Relaxed crystal structures

Nb5Ge4 (Pnma), relaxed in PBEsol:
{"group": "Pnma", "cell": {"a": 6.69, "b": 13.056, "c": 6.763}, "sites": [["Nb", "4c", 0.1704, 0.25, 0.0081], ["Nb", "8d", 0.0179, 0.0866, 0.6754], ["Nb", "8d", 0.154, 0.6246, 0.8354], ["Ge", "4c", 0.0449, 0.25, 0.3967], ["Ge", "4c", 0.3166, 0.25, 0.6598], ["Ge", "8d", 0.1887, 0.0409, 0.0351]]}
